Relaxed point defects in GaIn4Na5Mg10Te20 (P21)

Each is one defect in a periodic cell, named by the atoms that it adds and removes. Nearby atoms may have rearranged, and its site needn't be the most stable one. Unless it was free, the lattice is the bulk crystal's, which may come from another functional.

Ga in place of one Te atom (Ga5In16Mg40Na20Te79, charge +2, atomic moments summing to 0.5 μB), loosely relaxed in r2SCAN+rVV10:
160
Lattice="0 15.0461 0 -2.6814 0 18.208 20.5352 0 -0.0066" pbc="T T T"
Na 2.388 11.557 0.137
Te 2.707 6.551 0.241
Na 2.982 3.339 0.297
Te 2.759 14.637 0.281
Te 5.391 10.592 0.586
Ga 7.155 4.092 0.711
Mg 5.176 7.718 0.678
Mg 5.282 13.64 0.728
Te 13.289 2.76 1.087
Te 10.859 6.581 1.121
Te 13.361 10.331 1.227
Te 10.806 14.056 1.19
Mg 10.76 3.832 1.261
Mg 10.732 11.261 1.26
In 13.417 15.019 1.427
In 13.47 7.545 1.454
In 18.862 3.796 2.175
In 18.914 11.263 2.221
Te 19.014 6.573 2.426
Mg 1.122 7.473 2.4
Te 0.989 10.273 2.449
Mg 1.069 0.051 2.502
Te 0.923 2.835 2.463
Te 19.026 14.058 2.452
Te 6.188 6.769 3.138
Mg 6.498 11.179 3.183
Te 6.364 13.999 3.225
Na 9.149 0.08 3.44
Na 9.139 7.417 3.427
Te 9.162 10.442 3.427
Te 9.165 3.113 3.483
Mg 6.566 4.045 3.452
Na 14.37 3.678 3.789
Te 14.457 6.725 3.936
Na 14.432 11.265 3.898
Te 14.448 14.309 3.925
Te 17.232 2.798 4.189
Te 17.265 10.292 4.231
Mg 17.141 0.011 4.27
Mg 17.141 7.507 4.285
Te 4.548 2.585 4.562
Mg 2.006 3.815 4.821
Te 2.279 6.596 4.795
Mg 2.052 11.236 4.834
Te 2.309 14.043 4.767
Te 4.641 10.186 4.998
Ga 4.717 15 4.998
Ga 4.678 7.568 5.147
In 10.148 11.281 5.931
In 10.221 3.836 6.03
Te 10.201 14.083 6.032
Te 10.238 6.614 6.078
Mg 12.869 7.557 6.109
Mg 12.82 15.038 6.105
Te 12.765 2.79 6.203
Te 12.741 10.338 6.226
Mg 18.189 3.76 6.616
Mg 18.197 11.3 6.65
Te 18.079 6.54 6.711
Te 18.066 14.081 6.697
Te 0.352 2.993 6.903
Te 0.355 10.54 6.942
Na 0.397 14.987 6.93
Na 0.371 7.509 6.961
Na 5.606 3.514 7.308
Te 5.687 6.637 7.389
Te 5.692 14.482 7.391
Na 5.749 11.464 7.517
Mg 8.419 0.057 7.905
Mg 8.328 7.54 7.891
Te 8.505 2.852 7.976
Te 8.501 10.328 7.965
Te 16.408 2.784 8.521
Te 13.892 6.558 8.487
Te 13.861 14.077 8.483
Mg 13.811 3.773 8.597
Te 16.408 10.335 8.554
Mg 13.79 11.295 8.627
In 16.454 -0.001 8.751
In 16.478 7.547 8.75
In 1.315 3.795 9.401
In 1.417 11.29 9.421
Mg 4.037 0.001 9.611
Te 1.453 6.571 9.619
Mg 4.085 7.509 9.561
Te 1.438 14.079 9.612
Te 3.903 2.784 9.676
Te 4.01 10.297 9.681
Te 9.324 6.583 10.306
Te 9.335 14.093 10.337
Mg 9.532 3.802 10.408
Mg 9.489 11.29 10.4
Te 12.21 3.023 10.8
Na 12.157 7.512 10.754
Te 12.175 10.546 10.818
Na 12.172 15.031 10.783
Na 17.295 3.789 11.19
Na 17.45 11.188 11.238
Te 17.45 14.229 11.238
Te -0.414 2.747 11.316
Te 17.511 6.802 11.25
Mg -0.334 7.531 11.533
Te -0.21 10.304 11.45
Mg -0.412 15.002 11.489
Mg 5.156 3.893 11.875
Te 5.136 6.644 12.007
Te 5.156 14.031 11.95
Mg 5.071 11.232 12.076
In 7.693 0.059 12.338
Te 7.679 2.862 12.281
Te 7.7 10.363 12.341
In 7.751 7.564 12.366
Ga 13.174 3.745 13.153
Ga 13.125 11.247 13.178
Te 13.238 6.372 13.331
Te 15.585 2.744 13.433
Mg 15.795 7.506 13.353
Te 15.556 10.297 13.415
Te 13.204 13.877 13.374
Mg 15.778 14.989 13.359
Te 3.208 2.954 13.741
Mg 0.475 3.767 13.704
Mg 0.676 11.234 13.895
Te 0.576 14.027 13.915
Te 0.621 6.531 13.958
Te 3.37 10.453 14.213
Na 3.395 14.974 14.172
Na 3.462 7.429 14.382
Te 8.741 6.627 14.822
Na 8.807 11.462 14.946
Te 8.664 14.505 14.921
Te 11.622 2.809 15.038
Na 8.679 3.546 15.067
Te 11.588 10.277 15.065
Mg 11.432 0.02 15.18
Mg 11.419 7.471 15.155
Te 16.899 6.515 15.712
Mg 16.771 11.247 15.734
Te 16.929 14.048 15.731
Te -1.077 2.831 15.815
Mg 16.782 3.729 15.76
Te -1.134 10.254 15.782
In -1.039 0.028 15.899
In -1.046 7.454 15.99
In 3.877 3.746 16.233
In 4.444 11.309 16.626
Mg 7.174 7.516 16.926
Te 4.391 14.107 16.885
Mg 7 0.027 17.1
Te 6.974 10.288 17.077
Te 4.48 6.494 17.196
Te 6.53 2.854 17.251
Mg 12.524 3.771 17.492
Mg 12.503 11.251 17.52
Te 12.373 6.555 17.604
Te 12.344 14.045 17.597
Te 15.167 2.962 17.915
Te 15.184 10.532 17.931
Na 15.205 7.505 18.003
Na 15.192 14.971 18.026

Ga in place of one Te atom (Ga5In16Mg40Na20Te79, charge +4, atomic moments summing to 0.6 μB), relaxed in r2SCAN+rVV10:
160
Lattice="0 15.0461 0 -2.6814 0 18.208 20.5352 0 -0.0066" pbc="T T T"
Na 2.592 3.826 0.144
Te 2.675 14.385 0.164
Te 2.691 6.82 0.265
Na 2.592 11.35 0.31
Te 5.405 2.8 0.679
Te 5.42 10.341 0.671
Mg 5.341 15.019 0.711
Mg 5.335 7.559 0.79
Te 10.913 6.523 1.199
Te 13.41 10.289 1.221
Te 10.918 14.039 1.244
Te 13.45 2.774 1.301
Mg 10.79 11.253 1.323
Mg 10.869 3.746 1.354
In 13.518 7.507 1.44
In 13.515 15.024 1.45
In 18.905 3.786 2.224
Te 18.976 6.571 2.308
In 18.922 11.239 2.257
Mg 1.068 0.024 2.387
Te 19.021 14.031 2.41
Te 0.96 2.808 2.463
Mg 1.069 7.493 2.465
Te 0.972 10.268 2.584
Mg 6.365 3.775 3.149
Mg 6.42 11.19 3.133
Te 6.247 14.012 3.122
Te 6.214 6.559 3.245
Na 9.067 0.02 3.378
Te 9.056 3.051 3.418
Te 9.104 10.44 3.418
Na 9.133 7.397 3.478
Te 14.497 6.651 3.922
Na 14.472 11.253 3.88
Te 14.508 14.29 3.958
Na 14.443 3.597 4.053
Mg 17.155 7.463 4.241
Te 17.336 2.762 4.251
Te 17.284 10.249 4.28
Mg 17.192 15.025 4.265
Te 2.278 14.07 4.706
Te 4.533 2.575 4.83
Te 2.197 6.522 4.838
Mg 1.982 3.73 4.862
Mg 2.13 11.284 4.878
Ga 4.686 15.004 4.941
Te 4.648 10.087 5.015
Ga 4.618 7.453 5.123
In 10.136 11.234 5.9
In 10.033 3.788 5.95
Te 10.152 14.039 5.987
Mg 12.894 7.51 6.051
Mg 12.77 14.967 6.06
Te 10.248 6.554 6.156
Te 12.744 10.285 6.168
Te 12.563 2.709 6.266
Mg 18.32 3.755 6.619
Te 18.197 6.529 6.668
Mg 18.123 11.252 6.721
Te 18.058 14.036 6.72
Na 0.381 7.818 6.884
Na 0.395 14.875 6.908
Te 0.382 10.85 7.049
Te 0.431 2.898 7.067
Te 5.721 14.309 7.275
Na 5.547 3.585 7.383
Te 5.576 6.687 7.501
Na 5.818 11.289 7.509
Mg 8.38 0.045 7.837
Mg 8.264 7.5 7.84
Te 8.583 10.252 8.007
Te 8.423 2.838 8.069
Te 16.308 2.798 8.297
Te 13.789 13.919 8.421
Mg 13.741 3.826 8.515
Te 13.912 6.587 8.491
In 16.284 0.026 8.559
Mg 13.815 11.11 8.601
In 16.563 7.391 8.73
Te 16.476 10.198 8.714
Mg 4.215 0.158 9.343
In 1.394 4.001 9.429
Te 1.405 6.766 9.547
In 1.417 11.401 9.567
Mg 4.047 7.673 9.684
Te 1.513 14.335 9.741
Te 4.008 10.466 9.785
Te 3.971 2.889 10.071
Te 8.821 6.297 10.338
Te 9.241 14.085 10.288
Mg 9.57 11.308 10.384
Mg 9.707 3.538 10.484
Na 11.815 7.32 10.593
Na 12.113 14.976 10.674
Te 12.378 2.96 10.812
Mg 6.38 4.579 10.772
Te 12.189 10.401 10.818
Na 17.436 3.218 10.962
Te 17.291 14.503 11.135
Te 17.651 6.493 11.263
Na 17.391 11.476 11.282
Mg -0.652 0.181 11.379
Te -0.294 10.461 11.529
Mg -0.301 7.668 11.574
Te 0.043 2.911 11.692
Ga 2.402 1.069 11.901
Te 5.068 14.273 11.884
Te 5.019 6.598 12.085
Mg 5.05 11.418 12.158
Te 7.666 10.491 12.273
In 7.732 0.066 12.382
Te 7.799 2.844 12.379
In 7.565 7.72 12.468
Ga 13.211 11.193 13.127
Ga 13.247 3.796 13.168
Te 13.199 6.42 13.19
Mg 15.799 7.452 13.21
Te 13.213 13.844 13.243
Mg 15.679 0.085 13.358
Te 15.704 2.894 13.45
Te 15.646 10.241 13.397
Mg -1.477 4.807 13.658
Te 0.515 14.251 13.759
Mg 0.689 11.395 13.934
Te 0.661 6.556 13.95
Na 3.418 7.642 14.399
Te 3.404 10.727 14.357
Na 3.44 13.958 14.404
Na 8.963 3.899 14.947
Te 8.751 6.891 14.857
Na 8.872 11.271 14.934
Te 8.741 14.316 14.856
Te 11.745 2.739 15.03
Mg 11.495 7.535 15.132
Te 11.711 10.312 15.067
Mg 11.484 14.976 15.12
Te 17.19 6.383 15.425
Te 16.917 14.071 15.604
Te -1.163 2.894 15.721
Te -1.128 10.476 15.824
Mg 16.719 11.279 15.762
In -1.086 0.12 15.91
Mg 16.71 3.596 15.967
In -0.875 7.715 15.98
In 4.457 11.339 16.958
Te 7.145 2.767 17.115
Te 4.51 6.618 17.064
Mg 7.182 7.572 17.079
Te 7.024 10.345 17.124
Te 4.551 14.144 17.093
Mg 7.198 14.986 17.091
Mg 12.474 3.751 17.536
In 4.752 3.948 17.523
Te 12.402 6.528 17.552
Mg 12.582 11.236 17.56
Te 12.382 14.026 17.572
Na 15.321 7.339 17.741
Te 15.089 2.905 18.033
Te 15.237 10.415 17.964
Na 15.224 14.917 17.978

Ga in place of one Te atom (Ga5In16Mg40Na20Te79, charge -2, atomic moments summing to 0.3 μB), relaxed in r2SCAN+rVV10:
160
Lattice="0 15.0461 0 -2.6814 0 18.208 20.5352 0 -0.0066" pbc="T T T"
Na 2.612 10.789 0.194
Te 2.644 13.989 0.284
Mg 5.232 0.013 0.643
Te 5.352 2.779 0.573
Mg 5.261 7.577 0.63
Te 5.563 10.379 0.649
Mg 10.679 3.782 1.106
Te 10.929 6.572 1.091
Te 10.84 14.081 1.133
Te 13.33 2.841 1.195
Mg 10.746 11.291 1.219
Te 13.381 10.345 1.264
In 13.419 0.05 1.397
In 13.502 7.544 1.423
In 18.961 3.773 2.188
Te 1.044 2.808 2.301
Mg 1.193 7.527 2.291
In 18.888 11.3 2.259
Mg 1.145 15.04 2.402
Te 19.073 6.556 2.479
Te 19.025 14.092 2.48
Te 0.91 10.306 2.625
Mg 6.331 3.747 2.953
Te 6.157 6.563 3.126
Mg 6.42 11.307 3.095
Te 6.182 14.101 3.128
Na 9.031 0.047 3.321
Te 9.069 3.083 3.32
Na 9.04 7.453 3.267
Te 9.115 10.516 3.381
Na 14.467 3.713 3.859
Te 14.517 6.763 3.93
Na 14.433 11.289 3.932
Te 14.47 14.332 3.897
Te 17.319 2.795 4.231
Mg 17.16 0.012 4.311
Mg 17.2 7.523 4.322
Te 17.257 10.318 4.304
Mg 2.067 3.738 4.732
Te 2.245 6.551 4.724
Te 2.239 14.114 4.823
Te 4.632 2.626 4.898
Te 4.601 10.144 4.884
Mg 2.05 11.307 4.935
Ga 4.663 7.498 5.043
Ga 4.679 15.043 5.054
In 10.134 3.821 5.804
In 10.172 11.299 5.855
Te 10.2 14.105 5.947
Mg 12.815 0.042 6.044
Te 10.233 6.621 5.957
Mg 12.89 7.516 6.107
Te 12.722 2.832 6.173
Te 12.755 10.311 6.241
Mg 18.217 3.756 6.686
Mg 18.232 11.278 6.732
Te 18.104 14.075 6.74
Te 18.106 6.546 6.771
Te 0.386 3.054 6.883
Na 0.447 7.427 7.004
Te 0.374 10.477 7.036
Na 0.421 0.017 7.06
Na 5.762 3.828 7.4
Te 5.635 6.837 7.425
Te 5.669 14.271 7.391
Na 5.726 11.227 7.454
Mg 8.342 0.016 7.808
Mg 8.347 7.532 7.819
Te 8.555 2.807 7.872
Te 8.562 10.32 7.907
Te 13.875 14.082 8.414
Te 13.978 6.555 8.501
Te 16.412 2.775 8.604
Mg 13.795 3.764 8.582
Mg 13.818 11.296 8.631
Te 16.451 10.351 8.679
In 16.475 15.022 8.792
In 16.587 7.548 8.884
In 1.404 3.775 9.416
Te 3.972 2.717 9.541
In 1.422 11.156 9.548
Mg 4.058 14.976 9.62
Te 1.409 6.549 9.74
Mg 4.052 7.496 9.706
Te 1.45 13.96 9.682
Te 4.059 10.295 9.776
Mg 9.492 3.769 10.322
Te 9.29 6.559 10.257
Te 9.253 14.083 10.259
Mg 9.464 11.302 10.353
Na 12.107 7.553 10.646
Na 12.098 14.99 10.677
Te 12.166 2.994 10.764
Te 12.152 10.579 10.804
Te -0.464 2.635 11.168
Na 17.351 3.954 11.25
Te 17.417 14.062 11.255
Te 17.658 6.94 11.412
Na 17.652 10.921 11.417
Mg -0.462 14.925 11.461
Te 0.004 10.082 11.667
Mg 4.99 3.666 11.952
Te 5.129 6.51 12.074
Te 5.068 14.131 12.092
Te 7.655 2.825 12.192
Mg 0 7.203 12.151
Te 7.615 10.347 12.203
Mg 4.981 11.318 12.198
In 7.688 0.032 12.345
In 7.687 7.54 12.323
Ga 13.116 3.747 13.12
Te 13.161 6.381 13.225
Ga 13.132 11.269 13.167
Te 13.174 13.91 13.283
Mg 15.747 15.031 13.305
Te 15.542 2.784 13.366
Mg 15.753 7.43 13.458
Te 15.511 10.262 13.452
Mg 0.522 2.83 13.749
Ga 3.228 3.519 13.922
Mg 0.699 11.512 13.959
Te 0.616 14.33 13.978
Te 1.285 5.503 14.105
Na 3.466 0.487 14.314
Te 3.327 10.521 14.327
Na 3.542 7.464 14.547
Te 8.741 6.807 14.826
Na 8.781 11.255 14.814
Te 8.726 14.296 14.834
Na 8.665 3.753 14.909
Te 11.583 2.826 15.039
Mg 11.414 0.017 15.132
Mg 11.448 7.501 15.141
In -0.864 7.733 15.113
Te 11.622 10.313 15.083
Mg 16.714 3.787 15.724
Te 17.012 6.525 15.706
Te -1.236 10.64 15.702
Te 16.748 14.109 15.706
Mg 16.672 11.338 15.762
Te -1.262 2.658 15.867
In -1.159 14.93 16.105
In 4.102 3.715 16.447
In 4.4 11.384 16.763
Te 4.42 14.176 16.917
Mg 7.066 0.064 16.983
Te 6.809 2.796 17.05
Mg 7.073 7.576 16.975
Te 6.991 10.371 17.044
Te 4.558 6.491 17.229
Mg 12.49 3.794 17.518
Te 12.455 6.592 17.579
Mg 12.501 11.293 17.557
Te 12.356 14.093 17.572
Te 15.144 3.011 17.938
Na 15.347 7.454 17.989
Te 15.154 10.505 17.992
Te -0.067 7.173 18.145
Na 15.181 15.036 18.084
Na 0.032 4.156 18.195

Ga in place of one Na atom (Ga5In16Mg40Na19Te80, charge +2), relaxed in r2SCAN+rVV10:
160
Lattice="0 15.0461 0 -2.6814 0 18.208 20.5352 0 -0.0066" pbc="T T T"
Na 2.646 3.708 0.132
Na 2.656 11.255 0.157
Te 2.66 14.285 0.244
Te 2.622 6.749 0.255
Te 5.455 2.756 0.635
Mg 5.263 7.552 0.69
Te 5.471 10.322 0.662
Mg 5.332 15.013 0.7
Te 13.353 2.796 1.2
Mg 10.744 3.797 1.224
Te 10.88 6.579 1.231
Te 13.382 10.319 1.225
Mg 10.74 11.246 1.246
Te 10.846 14.041 1.19
In 13.427 0.006 1.419
In 13.486 7.531 1.423
In 18.892 3.748 2.179
In 18.892 11.366 2.178
Te 18.988 6.552 2.343
Mg 1.118 0.023 2.442
Mg 1.016 7.567 2.412
Te 19.016 14.146 2.407
Te 0.973 2.833 2.492
Te 0.94 10.332 2.464
Mg 6.338 3.687 3.092
Mg 6.452 11.261 3.088
Te 5.834 6.475 3.224
Te 6.194 14.06 3.196
Na 9.039 0.055 3.362
Te 9.058 3.101 3.38
Na 8.816 7.33 3.353
Te 9.104 10.413 3.388
Na 14.414 3.71 3.858
Te 14.564 6.751 3.912
Na 14.397 11.297 3.881
Te 14.494 14.322 3.916
Mg 17.224 7.572 4.203
Te 17.26 10.337 4.198
Mg 17.162 0.025 4.286
Te 17.282 2.834 4.255
Mg 2.083 11.21 4.805
Te 2.23 14.001 4.793
Te 4.545 2.588 4.922
Mg 2.024 3.77 4.868
Te 2.042 6.694 5.039
Te 4.652 10.197 5.014
Ga 4.648 14.989 5.088
Ga 4.644 7.603 5.247
In 10.149 11.273 5.845
In 10.159 3.806 5.87
Te 10.245 6.604 5.968
Mg 12.874 7.562 6.001
Te 10.206 14.073 5.957
Mg 12.826 15.04 6.064
Te 12.732 2.787 6.176
Te 12.752 10.332 6.207
Mg 18.26 3.797 6.648
Mg 18.157 11.226 6.638
Te 18.412 6.692 6.722
Te 18.132 14.005 6.681
Te 0.359 2.993 6.941
Na 0.388 15.038 6.899
Ga 0.413 7.559 7.016
Te 0.379 10.255 7.002
Te 5.664 14.389 7.441
Na 5.754 3.665 7.459
Te 5.687 6.728 7.469
Na 5.798 11.392 7.553
Mg 8.399 0.006 7.842
Te 8.577 2.793 7.918
Mg 8.417 7.532 7.858
Te 8.563 10.307 7.921
Te 14.125 6.515 8.277
Te 16.461 2.803 8.509
Mg 13.83 3.733 8.549
Te 13.915 14.087 8.452
Te 16.455 10.387 8.648
Mg 13.772 11.3 8.61
In 16.515 15.043 8.712
In 16.6 7.629 8.836
In 1.392 3.756 9.392
Te 1.354 6.686 9.369
Te 1.408 14.028 9.532
Mg 4.023 0.026 9.624
Mg 4.12 7.568 9.623
In 1.44 11.236 9.554
Te 3.971 2.846 9.751
Te 4.032 10.334 9.763
Te 9.296 6.559 10.306
Te 9.302 14.061 10.285
Mg 9.507 3.776 10.35
Mg 9.524 11.275 10.354
Na 12.222 7.398 10.52
Na 12.127 0.021 10.691
Te 12.208 3.063 10.753
Te 12.194 10.467 10.785
Na 17.445 3.609 11.23
Te 17.524 14.405 11.239
Te 17.53 6.683 11.264
Na 17.469 11.396 11.316
Mg -0.303 0.025 11.508
Te -0.184 2.845 11.467
Te -0.251 10.319 11.525
Mg -0.379 7.554 11.568
Te 5.051 6.562 12.026
Te 5.089 14.109 12.007
Te 7.635 2.808 12.179
Mg 5.026 3.772 12.172
Te 7.631 10.34 12.19
Mg 5.03 11.329 12.194
In 7.698 0.013 12.336
In 7.667 7.549 12.342
Ga 13.143 3.764 13.128
Ga 13.149 11.236 13.128
Te 13.188 6.396 13.231
Mg 15.752 7.496 13.334
Te 13.206 13.871 13.257
Mg 15.746 15.034 13.339
Te 15.552 2.783 13.4
Te 15.582 10.288 13.381
Mg 0.746 3.771 13.931
Te 0.668 6.565 13.938
Te 0.626 14.091 13.938
Mg 0.736 11.306 13.956
Te 3.404 3.015 14.33
Te 3.391 10.508 14.321
Na 3.464 15.028 14.379
Na 3.512 7.474 14.469
Na 8.769 3.711 14.818
Te 8.691 6.749 14.827
Na 8.784 11.245 14.825
Te 8.729 14.285 14.826
Te 11.628 2.775 15.017
Te 11.64 10.292 15.045
Mg 11.396 7.495 15.091
Mg 11.434 15.014 15.107
Te -1.172 2.798 15.707
Mg 16.734 3.74 15.736
Te 16.913 6.523 15.657
Te -1.169 10.319 15.742
Mg 16.735 11.274 15.728
Te 16.906 14.058 15.669
In -1.048 0.012 15.949
In -1.051 7.533 15.937
In 4.426 3.754 16.84
In 4.426 11.288 16.817
Mg 7.138 7.512 17.046
Te 4.495 14.074 17.039
Mg 7.127 15.029 17.016
Te 7.007 2.775 17.08
Te 7.004 10.296 17.066
Te 4.508 6.535 17.157
Mg 12.48 3.739 17.502
Te 12.334 6.528 17.533
Mg 12.487 11.286 17.517
Te 12.338 14.07 17.566
Te 15.158 2.971 17.923
Na 15.158 7.491 17.909
Te 15.17 10.53 17.931
Na 15.175 14.976 17.957

Ga in place of one Na atom (Ga5In16Mg40Na19Te80, charge +1, atomic moments summing to 0.6 μB), relaxed in r2SCAN+rVV10:
160
Lattice="0 15.0461 0 -2.6814 0 18.208 20.5352 0 -0.0066" pbc="T T T"
Na 2.633 3.706 0.147
Na 2.647 11.249 0.172
Te 2.661 14.28 0.244
Te 2.651 6.745 0.257
Te 5.454 2.764 0.635
Mg 5.304 7.535 0.688
Te 5.47 10.317 0.657
Mg 5.33 15.017 0.698
Te 13.365 2.796 1.199
Mg 10.752 3.779 1.217
Te 10.891 6.56 1.169
Te 13.385 10.321 1.216
Mg 10.747 11.252 1.238
Te 10.857 14.044 1.174
In 13.439 0.005 1.419
In 13.488 7.53 1.41
In 18.904 3.761 2.191
In 18.905 11.328 2.209
Mg 1.111 0.007 2.446
Te 19.005 6.556 2.387
Mg 1.07 7.538 2.436
Te 19.016 14.113 2.417
Te 0.968 2.806 2.494
Te 0.955 10.316 2.488
Mg 6.368 3.724 3.076
Mg 6.432 11.26 3.093
Te 6.078 6.525 3.181
Te 6.206 14.064 3.181
Na 9.052 0.035 3.353
Te 9.083 3.069 3.371
Na 8.989 7.396 3.364
Te 9.108 10.457 3.382
Na 14.427 3.716 3.865
Te 14.521 6.756 3.911
Na 14.428 11.277 3.878
Te 14.488 14.309 3.915
Te 17.283 2.812 4.245
Mg 17.189 7.542 4.246
Te 17.271 10.321 4.23
Mg 17.164 0.013 4.284
Mg 2.079 11.229 4.847
Te 2.251 14.028 4.796
Te 4.59 2.602 4.918
Mg 2.053 3.762 4.858
Te 2.201 6.62 4.898
Te 4.652 10.173 4.985
Ga 4.693 7.556 5.141
Ga 4.669 15.009 5.077
In 10.151 11.286 5.85
In 10.153 3.793 5.864
Te 10.228 6.587 6
Mg 12.849 7.552 6.026
Te 10.201 14.083 5.965
Mg 12.822 15.041 6.063
Te 12.727 2.787 6.173
Te 12.748 10.331 6.192
Mg 18.227 3.8 6.654
Te 18.21 6.636 6.738
Mg 18.191 11.252 6.666
Te 18.12 14.04 6.696
Na 0.396 0.032 6.91
Te 0.359 3.04 6.951
Ga 0.395 7.508 6.964
Te 0.379 10.368 7.003
Te 5.67 6.749 7.442
Te 5.662 14.351 7.431
Na 5.743 3.693 7.482
Na 5.762 11.336 7.555
Mg 8.376 15.043 7.842
Te 8.568 2.782 7.914
Mg 8.368 7.534 7.851
Te 8.563 10.313 7.921
Te 13.952 6.541 8.375
Te 13.896 14.082 8.448
Te 16.421 2.813 8.525
Mg 13.79 3.755 8.557
Te 16.435 10.362 8.629
Mg 13.787 11.294 8.594
In 16.49 0.016 8.715
In 16.495 7.581 8.797
In 1.396 3.785 9.423
Te 1.382 6.652 9.47
In 1.414 11.291 9.506
Mg 4.046 0.029 9.625
Mg 4.084 7.558 9.615
Te 1.425 14.086 9.56
Te 3.975 2.832 9.763
Te 3.997 10.331 9.774
Mg 9.494 3.768 10.349
Te 9.278 6.552 10.29
Te 9.293 14.067 10.286
Mg 9.511 11.283 10.356
Na 12.139 7.455 10.627
Na 12.117 15.039 10.689
Te 12.185 3.031 10.763
Te 12.19 10.507 10.785
Na 17.444 3.65 11.225
Te 17.511 6.709 11.24
Te 17.518 14.377 11.227
Na 17.46 11.355 11.295
Mg -0.315 0.033 11.52
Te -0.198 2.836 11.481
Mg -0.376 7.553 11.541
Te -0.246 10.33 11.505
Te 5.071 6.567 12.019
Te 5.101 14.094 12.01
Te 7.637 2.808 12.196
Mg 5.025 3.78 12.167
Te 7.639 10.337 12.202
Mg 5.026 11.309 12.179
In 7.695 0.012 12.342
In 7.675 7.544 12.34
Ga 13.142 3.752 13.121
Ga 13.157 11.249 13.13
Te 13.207 6.384 13.256
Mg 15.777 7.491 13.321
Te 13.215 13.885 13.265
Mg 15.766 15.034 13.326
Te 15.555 2.782 13.396
Te 15.58 10.288 13.392
Mg 0.726 3.782 13.93
Te 0.627 6.568 13.941
Mg 0.72 11.291 13.937
Te 0.617 14.08 13.943
Te 3.388 3.011 14.316
Te 3.385 10.513 14.316
Na 3.47 7.482 14.41
Na 3.454 15.022 14.36
Na 8.764 3.717 14.837
Te 8.722 6.756 14.821
Na 8.78 11.244 14.837
Te 8.738 14.283 14.829
Te 11.629 2.78 15.022
Te 11.645 10.299 15.045
Mg 11.425 7.498 15.109
Mg 11.439 15.02 15.113
Te -1.178 2.795 15.719
Mg 16.733 3.75 15.735
Te 16.904 6.535 15.674
Mg 16.741 11.274 15.736
Te 16.906 14.059 15.666
Te -1.167 10.318 15.752
In -1.044 0.008 15.953
In -1.051 7.532 15.959
In 4.407 3.757 16.822
In 4.406 11.289 16.814
Mg 7.126 7.516 17.006
Te 4.485 14.077 17.027
Mg 7.117 15.023 17.007
Te 6.99 2.765 17.079
Te 4.501 6.545 17.082
Te 6.99 10.3 17.069
Mg 12.501 3.737 17.503
Te 12.373 6.53 17.545
Mg 12.505 11.286 17.517
Te 12.355 14.072 17.567
Te 15.172 2.972 17.927
Te 15.178 10.531 17.94
Na 15.194 7.498 17.955
Na 15.201 14.976 17.969
